Relaxed structures from a DFT study of Ta substituting for Co at the Σ11 (113)[1-10] symmetric tilt grain boundary in fluorite CoSi2

They can include metastable forms and reference structures, such as a clean host or a free molecule. Learned potentials proposed many of the starting structures, and made any amorphous part.

A periodic cell (Co31Si64Ta), relaxed in r2SCAN:
96
Lattice="10.6311 0 0 0 10.6311 0 0 0 10.6311" pbc="T T T"
Co 2.674 2.637 -0.001
Ta 5.309 2.646 0.001
Co 7.942 2.636 0.001
Co 5.307 5.266 0
Co 10.623 5.311 0.001
Co 2.678 7.992 0.001
Co 7.938 7.99 0
Co 10.623 10.621 0
Si 1.293 1.323 1.33
Si 9.322 1.325 1.333
Si 1.302 3.979 1.332
Si 9.315 3.978 1.329
Si 3.974 6.647 1.334
Si 6.64 6.643 1.331
Si 1.318 6.658 1.322
Si 9.298 6.659 1.325
Si 1.297 9.282 1.335
Si 3.99 9.288 1.319
Si 6.627 9.291 1.323
Si 9.317 9.277 1.33
Si 6.753 1.22 1.447
Si 3.856 1.233 1.454
Si 3.859 4.092 1.452
Si 6.755 4.092 1.452
Co 5.307 2.638 2.637
Co 5.308 7.989 2.631
Co 10.623 2.646 2.662
Co 2.614 5.343 2.692
Co 7.999 5.343 2.691
Co 10.623 7.966 2.662
Co 2.644 10.588 2.665
Co 7.976 10.59 2.668
Si 1.315 1.311 3.995
Si 3.977 1.323 4.016
Si 6.637 1.326 4.017
Si 9.302 1.31 3.992
Si 1.308 3.976 4
Si 3.975 3.98 4.008
Si 6.639 3.978 4.006
Si 9.307 3.979 4.003
Si 9.313 6.649 4.004
Si 1.302 6.654 4.005
Si 3.986 6.657 3.99
Si 6.629 6.658 3.993
Si 1.316 9.285 3.992
Si 3.975 9.281 4.011
Si 6.641 9.278 4.007
Si 9.301 9.287 3.996
Co 2.645 2.646 5.316
Co 7.97 2.646 5.316
Co 5.308 5.312 5.316
Co 10.623 5.309 5.316
Co 2.646 7.965 5.316
Co 7.97 7.965 5.315
Co 5.308 10.621 5.315
Co 10.623 10.618 5.316
Si 1.315 1.309 6.637
Si 3.976 1.324 6.617
Si 6.64 1.322 6.614
Si 9.3 1.311 6.64
Si 1.307 3.981 6.633
Si 3.977 3.978 6.623
Si 6.637 3.98 6.627
Si 9.31 3.975 6.629
Si 1.304 6.65 6.625
Si 3.985 6.66 6.641
Si 6.632 6.656 6.639
Si 9.31 6.653 6.628
Si 1.313 9.286 6.638
Si 3.978 9.278 6.622
Si 6.64 9.281 6.622
Si 9.301 9.285 6.638
Co 2.616 5.345 7.94
Co 8.001 5.342 7.939
Co 5.306 2.638 7.995
Co 10.624 2.646 7.97
Co 5.309 7.99 8
Co 10.623 7.965 7.969
Co 2.641 10.588 7.964
Co 7.972 10.589 7.967
Si 3.862 1.224 9.182
Si 6.755 1.23 9.179
Si 3.858 4.094 9.182
Si 6.758 4.091 9.18
Si 1.292 1.324 9.301
Si 9.324 1.322 9.298
Si 1.303 3.978 9.299
Si 9.312 3.979 9.302
Si 3.977 6.644 9.297
Si 6.639 6.645 9.3
Si 1.315 6.661 9.311
Si 9.3 6.656 9.307
Si 1.3 9.278 9.297
Si 3.989 9.293 9.313
Si 6.631 9.284 9.307
Si 9.316 9.28 9.3

A periodic cell (Co31Si64Ta), relaxed in r2SCAN:
96
Lattice="10.6311 0 0 0 10.6311 0 0 0 10.6311" pbc="T T T"
Co 0.007 0 0.002
Co 2.709 2.615 0.004
Co 7.885 2.607 0.003
Co 5.262 5.313 0.005
Co 10.608 5.315 0.001
Co 2.71 8.015 0.004
Co 7.888 8.021 0.002
Ta 6.104 10.627 0.002
Si 1.349 1.318 1.323
Si 4.102 1.32 1.324
Si 9.312 1.317 1.322
Si 1.317 3.962 1.31
Si 9.28 3.969 1.311
Si 6.607 6.572 1.348
Si 1.319 6.669 1.305
Si 9.278 6.659 1.316
Si 1.347 9.311 1.324
Si 4.102 9.311 1.32
Si 9.315 9.312 1.317
Si 3.944 3.997 1.357
Si 6.604 4.057 1.353
Si 3.945 6.633 1.358
Si 6.725 1.652 1.656
Si 6.727 8.975 1.659
Co 2.708 -0.001 2.618
Co 10.615 2.631 2.634
Co 10.614 7.998 2.634
Co 7.885 10.629 2.611
Co 2.58 5.317 2.655
Co 7.983 5.315 2.652
Co 5.26 2.769 2.772
Co 5.26 7.862 2.772
Si 1.318 1.305 3.962
Si 3.948 1.349 4.001
Si 9.278 1.31 3.971
Si 1.272 3.975 3.978
Si 3.886 4.023 4.027
Si 6.66 4.025 4.028
Si 9.297 3.977 3.982
Si 3.885 6.608 4.025
Si 6.659 6.606 4.031
Si 1.272 6.657 3.982
Si 9.3 6.652 3.978
Si 1.319 9.325 3.959
Si 3.945 9.282 4.003
Si 9.277 9.32 3.975
Si 6.603 1.349 4.062
Si 6.606 9.281 4.06
Co 5.265 0 5.317
Co 10.606 -0.001 5.318
Co 2.58 2.648 5.317
Co 7.983 2.65 5.319
Co 5.276 5.317 5.322
Co 10.606 5.315 5.318
Co 2.579 7.983 5.319
Co 7.984 7.979 5.319
Si 6.607 1.345 6.576
Si 3.946 1.353 6.635
Si 3.885 4.019 6.611
Si 6.658 4.026 6.61
Si 3.884 6.613 6.615
Si 6.662 6.605 6.61
Si 3.95 9.277 6.632
Si 6.604 9.284 6.577
Si 1.32 1.302 6.672
Si 9.277 1.312 6.664
Si 1.273 3.977 6.657
Si 9.3 3.976 6.657
Si 1.274 6.652 6.655
Si 9.299 6.655 6.658
Si 1.319 9.331 6.677
Si 9.278 9.317 6.662
Co 5.258 2.767 7.869
Co 5.259 7.864 7.87
Co 2.711 -0.001 8.018
Co 7.886 0 8.026
Co 10.617 2.63 8.002
Co 2.58 5.314 7.986
Co 7.982 5.314 7.984
Co 10.618 8 8.001
Si 6.728 1.654 8.98
Si 6.734 8.975 8.978
Si 1.348 1.32 9.314
Si 4.101 1.315 9.318
Si 9.315 1.316 9.315
Si 1.319 3.956 9.329
Si 3.944 4.002 9.285
Si 9.278 3.971 9.323
Si 6.606 4.056 9.287
Si 3.946 6.63 9.282
Si 6.604 6.572 9.29
Si 1.319 6.675 9.332
Si 9.281 6.657 9.319
Si 1.35 9.308 9.313
Si 4.101 9.315 9.32
Si 9.314 9.315 9.316

A periodic cell (Co59Si120Ta), relaxed in r2SCAN with the first 26 atoms held:
180
Lattice="9.3966 6.233 0 -5.638 6.233 0 0 0 24.167" pbc="T T T"
Si -1.751 3.025 0.036
Si 1.753 2.995 0.038
Si 3.632 9.229 0.038
Si 0.128 9.258 0.036
Si -3.774 4.719 1.103
Si 3.744 4.719 1.103
Si 0.012 4.784 1.135
Si 1.891 11.017 1.135
Si -1.89 6.442 1.382
Si 5.627 6.442 1.382
Si 0.009 0.153 1.489
Si 1.889 6.386 1.489
Si 1.903 6.186 22.574
Si 3.783 12.419 22.574
Si -1.891 6.326 22.694
Si 5.626 6.326 22.694
Co -0.003 2.228 22.853
Co 1.876 8.461 22.853
Si -3.765 4.527 23.04
Si 3.752 4.527 23.04
Si -0.001 4.692 23.037
Si 1.878 10.925 23.037
Co -3.831 6.83 24.094
Co 3.687 6.83 24.094
Co 0.06 6.886 24.142
Co 7.578 6.886 24.142
Co -1.872 4.107 2.029
Co 5.644 4.106 2.029
Co 1.87 4.043 2.052
Co 3.749 10.276 2.05
Si 1.883 1.763 2.287
Si -0.001 8.029 2.283
Si 3.761 7.997 2.283
Si 7.516 8.029 2.284
Si -0.012 3.486 3.285
Si 3.768 3.484 3.271
Si 1.868 9.715 3.281
Si 5.646 9.713 3.266
Co -1.873 7.437 3.449
Co 5.64 7.434 3.445
Co -0.002 1.209 3.478
Co 1.878 7.44 3.476
Si 1.88 5.185 4.045
Si 3.758 11.42 4.041
Si -1.876 5.193 4.051
Si 5.638 5.192 4.051
Si -3.753 6.869 4.717
Si -0.003 6.88 4.731
Si 3.764 6.869 4.715
Si 7.508 6.879 4.729
Co -3.759 4.614 5.239
Co 1.879 10.857 5.249
Co 0.002 4.625 5.26
Co 3.76 4.618 5.253
Si -0.007 2.317 5.543
Si -1.869 8.542 5.539
Si 5.635 8.543 5.537
Si 1.881 8.552 5.543
Si -1.885 4.044 6.424
Si 1.882 4.045 6.429
Si 5.641 4.044 6.43
Si 3.758 10.27 6.415
Co 1.878 1.729 6.719
Co 3.755 7.958 6.725
Co 7.508 7.979 6.744
Co 0.012 7.976 6.751
Si -3.769 5.714 7.231
Si 0.02 5.723 7.244
Si 3.747 5.719 7.245
Si 7.523 5.724 7.235
Si -0.013 1.163 7.925
Si -1.868 7.4 7.925
Si 5.629 7.412 7.949
Si 1.887 7.401 7.951
Co 1.886 5.133 8.545
Co -1.878 5.167 8.489
Co 5.64 5.174 8.497
Co 3.753 11.384 8.491
Si 1.884 2.814 8.65
Si -1.904 2.867 8.715
Si 0.012 9.103 8.722
Si 3.763 9.077 8.665
Si -0.08 4.549 9.588
Si 3.856 4.539 9.62
Si -3.689 4.585 9.663
Si 1.812 10.837 9.659
Co -0.014 2.282 9.955
Co -1.876 8.471 9.96
Co 5.61 8.527 10
Co 1.91 8.56 10.007
Si 9.334 6.266 10.482
Si 1.867 6.353 10.484
Si -1.855 6.133 10.595
Si 5.658 6.153 10.591
Si 1.881 1.394 10.827
Co 3.761 10.235 10.759
Si 7.491 7.923 10.946
Si 3.785 7.792 10.967
Si 0.005 7.927 10.954
Ta 1.88 3.936 11.105
Co 7.607 5.691 12.036
Co 3.861 5.636 12.136
Co -3.851 5.654 12.081
Co -0.067 5.72 12.108
Si 2.015 9.511 12.125
Si 5.503 9.485 12.12
Si -0.289 3.299 12.174
Si 4.05 3.261 12.175
Si 1.862 1.712 13.109
Si 3.77 7.721 13.237
Si 0 7.756 13.235
Si 7.522 7.77 13.217
Si -1.94 6.124 13.515
Si 1.892 6.054 13.544
Si 5.675 6.076 13.546
Si 3.781 12.404 13.589
Co 1.888 8.432 14.125
Co 5.645 8.435 14.13
Co -0.015 2.228 14.172
Co -1.884 8.412 14.163
Si -3.758 4.508 14.365
Si -0.029 4.53 14.425
Si 3.779 4.486 14.437
Si 1.888 10.732 14.386
Si -1.902 2.803 15.392
Si 1.878 2.784 15.384
Si 0.015 9.012 15.39
Si 3.768 9.016 15.38
Co -1.906 5.087 15.574
Co 1.882 5.065 15.589
Co 5.658 5.058 15.587
Co 3.763 11.297 15.569
Si 1.882 7.312 16.145
Si 5.639 7.31 16.145
Si 0.003 1.079 16.151
Si -1.885 7.316 16.167
Si -0.008 5.626 16.825
Si 3.769 5.612 16.849
Si 7.528 5.625 16.834
Si -3.767 5.614 16.857
Co 3.763 7.87 17.35
Co 1.876 1.637 17.361
Co 0.003 7.872 17.357
Co 7.517 7.876 17.35
Si 3.766 10.173 17.648
Si 1.883 3.94 17.652
Si 5.639 3.942 17.659
Si -1.892 3.951 17.652
Si -0.003 2.211 18.528
Si -1.877 8.435 18.539
Si 1.885 8.438 18.526
Si 5.64 8.432 18.538
Co -0.002 4.516 18.82
Co 1.886 10.747 18.826
Co -3.761 4.496 18.868
Co 3.76 4.498 18.863
Si -3.766 6.752 19.345
Si 0.008 6.756 19.345
Si 3.753 6.754 19.34
Si 7.524 6.757 19.34
Si 1.874 5.063 20.044
Si 5.647 5.064 20.049
Si -1.874 5.064 20.051
Si 3.755 11.297 20.052
Co 0 1.078 20.594
Co -1.877 7.299 20.597
Co 1.881 7.309 20.596
Co 5.64 7.297 20.597
Si -0.008 3.395 20.765
Si 3.763 3.355 20.831
Si 1.875 9.625 20.767
Si 5.643 9.586 20.832
Si 1.952 1.626 21.773
Si -0.08 7.882 21.788
Si 3.832 7.859 21.772
Si 7.437 7.882 21.789
Co 1.849 3.911 22.084
Co -1.854 3.962 22.099
Co 5.663 3.962 22.098
Co 3.729 10.142 22.087

A periodic cell (Co59Si120Ta), relaxed in r2SCAN with the first 26 atoms held:
180
Lattice="9.3966 6.233 0 -5.638 6.233 0 0 0 24.167" pbc="T T T"
Si -1.751 3.025 0.036
Si 1.753 2.995 0.038
Si 3.632 9.229 0.038
Si 0.128 9.258 0.036
Si -3.774 4.719 1.103
Si 3.744 4.719 1.103
Si 0.012 4.784 1.135
Si 1.891 11.017 1.135
Si -1.89 6.442 1.382
Si 5.627 6.442 1.382
Si 0.009 0.153 1.489
Si 1.889 6.386 1.489
Si 1.903 6.186 22.574
Si 3.783 12.419 22.574
Si -1.891 6.326 22.694
Si 5.626 6.326 22.694
Co -0.003 2.228 22.853
Co 1.876 8.461 22.853
Si -3.765 4.527 23.04
Si 3.752 4.527 23.04
Si -0.001 4.692 23.037
Si 1.878 10.925 23.037
Co -3.831 6.83 24.094
Co 3.687 6.83 24.094
Co 0.06 6.886 24.142
Co 7.578 6.886 24.142
Co 1.869 4.044 2.047
Co -1.874 4.11 2.028
Co 5.644 4.109 2.025
Co 3.751 10.278 2.048
Si 1.88 1.766 2.282
Si -0.003 8.032 2.279
Si 3.76 8.001 2.283
Si 7.513 8.033 2.28
Si -0.014 3.488 3.277
Si 3.767 3.486 3.26
Si 1.869 9.721 3.274
Si 5.647 9.728 3.271
Co -1.876 7.443 3.442
Co 5.639 7.448 3.447
Co -0.006 1.216 3.476
Co 1.874 7.448 3.473
Si -1.885 5.204 4.043
Si 1.87 5.196 4.033
Si 5.638 5.205 4.038
Si 3.762 11.431 4.033
Si -3.754 6.886 4.709
Si -0.008 6.892 4.731
Si 3.761 6.884 4.71
Si 7.508 6.898 4.736
Co -3.759 4.639 5.247
Co -0.012 4.637 5.238
Co 3.752 4.626 5.223
Co 1.885 10.873 5.231
Si -0.005 2.335 5.54
Si -1.88 8.554 5.527
Si 1.869 8.57 5.533
Si 5.636 8.564 5.535
Si 1.872 4.046 6.39
Si -1.884 4.075 6.434
Si 5.637 4.053 6.385
Si 3.756 10.303 6.415
Co 1.876 1.744 6.714
Co -0.004 7.997 6.748
Co 3.744 7.993 6.711
Co 7.516 8.015 6.754
Si -3.765 5.737 7.248
Si -0.005 5.742 7.221
Si 3.738 5.752 7.192
Si 7.542 5.759 7.202
Si -0.003 1.201 7.94
Si -1.885 7.418 7.921
Si 1.879 7.434 7.942
Si 5.622 7.459 7.923
Co 5.654 5.213 8.397
Co -1.869 5.199 8.505
Co 1.857 5.158 8.455
Co 3.751 11.43 8.51
Si 3.742 9.123 8.648
Si 1.867 2.836 8.661
Si -1.877 2.919 8.723
Si -0.011 9.142 8.709
Si 3.824 4.537 9.465
Si 1.8 10.892 9.619
Si -0.055 4.595 9.663
Si -3.699 4.658 9.682
Co 0.006 2.309 10.006
Co -1.896 8.465 9.981
Co 1.881 8.647 9.972
Co 5.592 8.611 9.958
Si 1.85 6.335 10.382
Si 5.644 6.279 10.405
Si 9.319 6.293 10.514
Si -1.839 6.13 10.614
Co 1.921 3.971 10.716
Co 3.728 10.259 10.79
Si 1.874 1.525 10.93
Si 3.739 7.843 10.912
Si 0.025 7.942 10.952
Si 7.473 7.987 10.95
Ta 3.745 5.478 12.023
Co -3.818 5.601 12.025
Co 0.162 5.634 12.003
Co 7.44 5.669 12.013
Si 0.174 3.255 12.109
Si 1.915 9.526 12.127
Si 5.534 9.491 12.119
Si 3.64 2.952 12.175
Si 1.866 1.409 13.227
Si 0.024 7.735 13.202
Si 3.744 7.802 13.23
Si 7.494 7.802 13.184
Si -1.835 5.959 13.398
Si 3.699 12.323 13.533
Si 1.875 6.188 13.701
Si 5.647 6.156 13.7
Co 0.006 2.186 14.113
Co -1.886 8.192 14.19
Co 1.867 8.507 14.158
Co 5.63 8.473 14.162
Si -3.764 4.512 14.374
Si 0.023 4.462 14.386
Si 1.856 10.754 14.423
Si 3.787 4.321 14.475
Si 1.889 2.733 15.383
Si -1.865 2.782 15.371
Si -0.023 8.981 15.396
Si 3.755 9.021 15.404
Co -1.866 5.061 15.525
Co 1.887 5.019 15.611
Co 3.756 11.304 15.564
Co 5.64 5.03 15.655
Si 0.003 1.076 16.139
Si 1.889 7.295 16.146
Si -1.878 7.266 16.243
Si 5.627 7.297 16.153
Si -3.755 5.591 16.834
Si 0.004 5.594 16.83
Si 3.759 5.599 16.874
Si 7.527 5.619 16.853
Co 7.519 7.871 17.336
Co 1.874 1.614 17.373
Co 0.009 7.842 17.369
Co 3.759 7.863 17.359
Si -1.883 3.939 17.637
Si 1.887 3.907 17.674
Si 5.634 3.907 17.692
Si 3.764 10.171 17.65
Si -0.005 2.195 18.532
Si 1.887 8.428 18.537
Si 5.641 8.424 18.537
Si -1.877 8.422 18.556
Co -0.004 4.501 18.824
Co 1.89 10.735 18.837
Co -3.754 4.489 18.855
Co 3.757 4.482 18.881
Si 3.752 6.743 19.345
Si 7.523 6.749 19.335
Si -3.767 6.742 19.357
Si 0.011 6.74 19.357
Si -1.874 5.054 20.052
Si 1.871 5.055 20.05
Si 5.648 5.059 20.054
Si 3.761 11.29 20.05
Co -0.004 1.07 20.598
Co -1.876 7.289 20.603
Co 1.881 7.302 20.602
Co 5.642 7.295 20.595
Si 3.764 3.344 20.843
Si -0.01 3.386 20.769
Si 1.876 9.618 20.774
Si 5.644 9.584 20.828
Si 1.95 1.623 21.773
Si -0.08 7.879 21.794
Si 3.833 7.858 21.771
Si 7.437 7.878 21.791
Co 1.849 3.907 22.087
Co -1.855 3.958 22.1
Co 5.663 3.96 22.101
Co 3.731 10.141 22.087

A periodic cell (Co59Si120Ta), relaxed in r2SCAN with the first 26 atoms held:
180
Lattice="9.3966 6.233 0 -5.638 6.233 0 0 0 24.167" pbc="T T T"
Si -1.751 3.025 0.036
Si 1.753 2.995 0.038
Si 3.632 9.229 0.038
Si 0.128 9.258 0.036
Si -3.774 4.719 1.103
Si 3.744 4.719 1.103
Si 0.012 4.784 1.135
Si 1.891 11.017 1.135
Si -1.89 6.442 1.382
Si 5.627 6.442 1.382
Si 0.009 0.153 1.489
Si 1.889 6.386 1.489
Si 1.903 6.186 22.574
Si 3.783 12.419 22.574
Si -1.891 6.326 22.694
Si 5.626 6.326 22.694
Co -0.003 2.228 22.853
Co 1.876 8.461 22.853
Si -3.765 4.527 23.04
Si 3.752 4.527 23.04
Si -0.001 4.692 23.037
Si 1.878 10.925 23.037
Co -3.831 6.83 24.094
Co 3.687 6.83 24.094
Co 0.06 6.886 24.142
Co 7.578 6.886 24.142
Co 1.868 4.044 2.049
Co -1.872 4.11 2.026
Co 5.644 4.108 2.024
Co 3.75 10.277 2.048
Si 1.884 1.767 2.281
Si 0 8.031 2.279
Si 3.763 8 2.281
Si 7.519 8.035 2.281
Si -0.012 3.495 3.285
Si 3.767 3.484 3.258
Si 1.868 9.722 3.274
Si 5.65 9.723 3.263
Co -1.874 7.443 3.445
Co 5.644 7.445 3.444
Co 0.001 1.219 3.477
Co 1.878 7.449 3.473
Si -1.871 5.205 4.043
Si 1.872 5.198 4.032
Si 5.639 5.205 4.036
Si 3.764 11.433 4.031
Si -3.75 6.886 4.716
Si -0.005 6.898 4.734
Si 3.767 6.882 4.708
Si 7.514 6.9 4.733
Co -3.748 4.634 5.231
Co 3.75 4.629 5.218
Co 1.882 10.872 5.231
Co -0.001 4.645 5.253
Si 0.003 2.339 5.54
Si -1.871 8.559 5.532
Si 1.873 8.566 5.531
Si 5.644 8.564 5.528
Si -1.878 4.084 6.435
Si 1.88 4.061 6.415
Si 5.633 4.051 6.383
Si 3.765 10.292 6.389
Co 1.887 1.757 6.719
Co 3.756 7.987 6.708
Co 7.521 8.02 6.747
Co 0.003 8.002 6.751
Si 0.008 5.747 7.245
Si 3.732 5.745 7.195
Si -3.749 5.751 7.217
Si 7.527 5.765 7.193
Si 0.004 1.221 7.935
Si -1.879 7.444 7.949
Si 1.886 7.419 7.925
Si 5.641 7.45 7.925
Co 5.608 5.194 8.402
Co 3.775 11.422 8.444
Co -1.88 5.221 8.506
Co 1.886 5.179 8.497
Si 3.774 9.106 8.64
Si -1.873 2.931 8.718
Si 1.91 2.877 8.663
Si -0.008 9.128 8.725
Si 1.821 10.792 9.451
Si 3.842 4.595 9.632
Si -3.699 4.637 9.662
Si -0.057 4.674 9.677
Co 0.049 2.421 9.962
Co -1.887 8.526 10.02
Co 1.919 8.528 9.971
Co 5.625 8.594 9.964
Si -0.007 0.123 10.372
Si 5.658 6.267 10.398
Si 1.89 6.28 10.489
Si -1.889 6.17 10.616
Co 3.737 10.231 10.712
Co 1.933 4.03 10.789
Si 1.868 1.592 10.946
Si 3.797 7.797 10.941
Si 7.534 7.987 10.93
Si 0.017 7.924 10.959
Ta 7.537 5.512 12.001
Co 0.067 5.641 11.995
Si 3.725 3.238 12.124
Si 0.08 3.277 12.116
Co 3.854 5.597 12.074
Co -3.913 5.66 12.066
Si 5.51 9.522 12.104
Si 1.999 9.228 12.176
Si 1.853 1.54 13.217
Si 0.029 7.709 13.204
Si 3.783 7.689 13.232
Si 7.521 7.847 13.203
Si -1.903 6.057 13.448
Si 1.92 6.014 13.515
Si 5.653 6.132 13.704
Si 3.745 12.442 13.715
Co -1.87 8.374 14.11
Co 5.621 8.485 14.143
Co 0.014 2.284 14.175
Co 1.905 8.276 14.208
Si 3.783 4.438 14.415
Si -3.785 4.521 14.39
Si -0.008 4.542 14.368
Si 1.855 10.604 14.477
Si -1.892 2.797 15.388
Si 1.916 2.767 15.394
Si 0.003 8.974 15.382
Si 3.751 9.005 15.404
Co -1.892 5.076 15.534
Co 1.892 5.034 15.571
Co 3.75 11.285 15.633
Co 5.613 5.022 15.654
Si 5.637 7.298 16.146
Si -0.011 1.081 16.151
Si -1.879 7.302 16.154
Si 1.879 7.261 16.218
Si -0.007 5.598 16.813
Si -3.753 5.603 16.854
Si 3.749 5.587 16.882
Si 7.503 5.617 16.851
Co 7.51 7.874 17.347
Co 1.879 1.621 17.354
Co -0.006 7.846 17.367
Co 3.763 7.846 17.37
Si -1.889 3.948 17.64
Si 1.883 3.924 17.657
Si 5.628 3.905 17.695
Si 3.761 10.148 17.678
Si -0.004 2.197 18.528
Si -1.884 8.42 18.545
Si 1.878 8.429 18.541
Si 5.642 8.424 18.546
Co -0.005 4.505 18.818
Co 1.881 10.737 18.84
Co -3.754 4.489 18.866
Co 3.746 4.48 18.887
Si -3.768 6.744 19.344
Si 7.522 6.75 19.337
Si 0.004 6.743 19.355
Si 3.754 6.738 19.357
Si -1.873 5.056 20.051
Si 1.864 5.055 20.055
Si 5.64 5.057 20.057
Si 3.757 11.292 20.052
Co 0 1.074 20.595
Co -1.88 7.289 20.601
Co 1.879 7.302 20.6
Co 5.642 7.294 20.602
Si 3.761 3.341 20.844
Si -0.009 3.389 20.767
Si 1.874 9.617 20.775
Si 5.645 9.582 20.834
Si 1.95 1.623 21.774
Si -0.081 7.877 21.792
Si 3.831 7.857 21.776
Si 7.439 7.881 21.789
Co 1.848 3.906 22.089
Co -1.854 3.961 22.1
Co 5.662 3.959 22.103
Co 3.73 10.141 22.086

A periodic cell (Co59Si120Ta), relaxed in r2SCAN with the first 26 atoms held:
180
Lattice="9.3966 6.233 0 -5.638 6.233 0 0 0 24.167" pbc="T T T"
Si -1.751 3.025 0.036
Si 1.753 2.995 0.038
Si 3.632 9.229 0.038
Si 0.128 9.258 0.036
Si -3.774 4.719 1.103
Si 3.744 4.719 1.103
Si 0.012 4.784 1.135
Si 1.891 11.017 1.135
Si -1.89 6.442 1.382
Si 5.627 6.442 1.382
Si 0.009 0.153 1.489
Si 1.889 6.386 1.489
Si 1.903 6.186 22.574
Si 3.783 12.419 22.574
Si -1.891 6.326 22.694
Si 5.626 6.326 22.694
Co -0.003 2.228 22.853
Co 1.876 8.461 22.853
Si -3.765 4.527 23.04
Si 3.752 4.527 23.04
Si -0.001 4.692 23.037
Si 1.878 10.925 23.037
Co -3.831 6.83 24.094
Co 3.687 6.83 24.094
Co 0.06 6.886 24.142
Co 7.578 6.886 24.142
Co -1.873 4.111 2.027
Co 5.644 4.112 2.028
Co 1.87 4.048 2.052
Co 3.749 10.28 2.052
Si 1.882 1.77 2.283
Si 0 8.034 2.28
Si 3.763 8.002 2.282
Si 7.518 8.035 2.279
Si -0.012 3.496 3.284
Si 3.769 3.496 3.269
Si 1.867 9.73 3.284
Si 5.649 9.728 3.268
Co 5.645 7.449 3.447
Co -1.874 7.451 3.447
Co -0.002 1.22 3.478
Co 1.878 7.454 3.477
Si -1.875 5.211 4.041
Si 1.878 5.202 4.038
Si 5.642 5.209 4.046
Si 3.76 11.436 4.039
Si -3.751 6.893 4.716
Si -0.004 6.904 4.738
Si 3.767 6.891 4.712
Si 7.513 6.906 4.741
Co -3.751 4.643 5.236
Co -0.002 4.648 5.246
Co 3.761 4.643 5.239
Co 1.88 10.883 5.248
Si -0.003 2.343 5.543
Si -1.87 8.571 5.535
Si 1.877 8.577 5.543
Si 5.647 8.57 5.534
Si -1.879 4.086 6.429
Si 1.88 4.074 6.412
Si 5.638 4.075 6.428
Si 3.765 10.308 6.408
Co 1.886 1.769 6.715
Co 3.763 7.997 6.709
Co 0.001 8.017 6.752
Co 7.516 8.023 6.758
Si -3.757 5.76 7.223
Si 0.009 5.76 7.228
Si 3.752 5.755 7.23
Si 7.527 5.764 7.232
Si 0.005 1.222 7.936
Si 1.886 7.442 7.932
Si 5.634 7.447 7.95
Si -1.876 7.45 7.939
Co -1.875 5.221 8.492
Co 1.876 5.194 8.479
Co 5.636 5.205 8.476
Co 3.769 11.441 8.468
Si 3.776 9.119 8.644
Si -1.883 2.928 8.725
Si 1.887 2.88 8.658
Si -0.005 9.143 8.745
Si -0.066 4.655 9.646
Si 1.824 10.877 9.631
Si -3.671 4.646 9.664
Si 3.83 4.619 9.654
Co 0.031 2.373 9.986
Co -1.903 8.505 10.005
Co 1.924 8.581 9.958
Co 5.606 8.564 9.998
Si 1.861 6.335 10.448
Si -0.043 0.097 10.451
Si 5.667 6.206 10.539
Si -1.847 6.19 10.6
Co 1.875 4.045 10.739
Co 3.788 10.29 10.712
Si 1.869 1.544 10.924
Si 3.769 7.808 10.949
Si 7.52 8.007 10.944
Si 0.028 8.028 11.048
Co 0.094 5.67 11.948
Co 3.705 5.696 11.922
Co 7.594 5.786 11.918
Co -3.798 5.615 12.044
Si 3.434 3.208 12.096
Si 0.127 3.272 12.119
Si 2.249 9.482 12.083
Si 5.547 9.512 12.096
Ta 5.677 3.828 13.021
Si 1.862 1.454 13.21
Si 7.513 7.823 13.179
Si 0.11 7.532 13.35
Si 3.522 7.747 13.288
Si -1.873 6.001 13.442
Si 5.6 6.266 13.463
Si 3.741 12.363 13.549
Si 1.908 6.003 13.572
Co 0.004 2.192 14.145
Co -1.887 8.314 14.132
Co 5.551 8.404 14.103
Si -0.025 4.432 14.436
Si -3.762 4.475 14.362
Si 1.959 10.764 14.437
Si 3.692 4.337 14.582
Si 1.868 2.723 15.399
Si -1.917 2.756 15.369
Si -0.012 8.904 15.402
Si 3.742 8.972 15.398
Co -1.9 5.026 15.547
Co 5.647 4.991 15.537
Co 1.87 5.048 15.59
Co 3.749 11.234 15.564
Si -0.005 1.034 16.145
Si 1.888 7.274 16.132
Si 5.636 7.26 16.135
Si -1.904 7.254 16.165
Si -3.766 5.575 16.84
Si -0.031 5.574 16.84
Si 7.5 5.601 16.836
Si 3.779 5.571 16.874
Co 0.02 7.843 17.328
Co 3.752 7.829 17.33
Co 7.505 7.841 17.33
Co 1.872 1.6 17.357
Si -1.887 3.911 17.651
Si 1.87 3.904 17.669
Si 5.632 3.919 17.666
Si 3.77 10.144 17.669
Si -0.013 2.183 18.523
Si -1.874 8.403 18.535
Si 1.886 8.413 18.539
Si 5.633 8.412 18.528
Co -0.007 4.492 18.829
Co 1.879 10.73 18.82
Co -3.759 4.477 18.861
Co 3.758 4.467 18.864
Si -3.768 6.734 19.35
Si 0.009 6.735 19.336
Si 3.745 6.731 19.341
Si 7.522 6.741 19.34
Si -1.879 5.05 20.05
Si 3.751 11.285 20.046
Si 1.873 5.047 20.052
Si 5.644 5.05 20.053
Co -0.003 1.064 20.596
Co -1.871 7.287 20.592
Co 1.876 7.3 20.596
Co 5.633 7.288 20.585
Si 3.763 3.341 20.834
Si -0.008 3.38 20.769
Si 1.872 9.616 20.767
Si 5.643 9.576 20.832
Si 1.951 1.621 21.763
Si -0.079 7.876 21.79
Si 3.828 7.855 21.767
Si 7.435 7.875 21.783
Co 1.85 3.902 22.089
Co -1.855 3.956 22.101
Co 5.662 3.957 22.1
Co 3.73 10.139 22.085
